Relaxed structures: bilayer Ta2AgS4

The layers stand free in vacuum.

One layer alone (1 Ag, 4 S and 2 Ta atoms), relaxed in r2SCAN+rVV10:
7
Lattice="3.3492 0 0 -1.6746 2.9005 0 0 0 38.88" pbc="T T F"
S 0 0 20.959
Ta 1.675 0.967 22.466
S 0 0 24.018
Ag 0 0 26.419
S 1.675 0.967 28.277
Ta 0 0 29.85
S 1.675 0.967 31.358
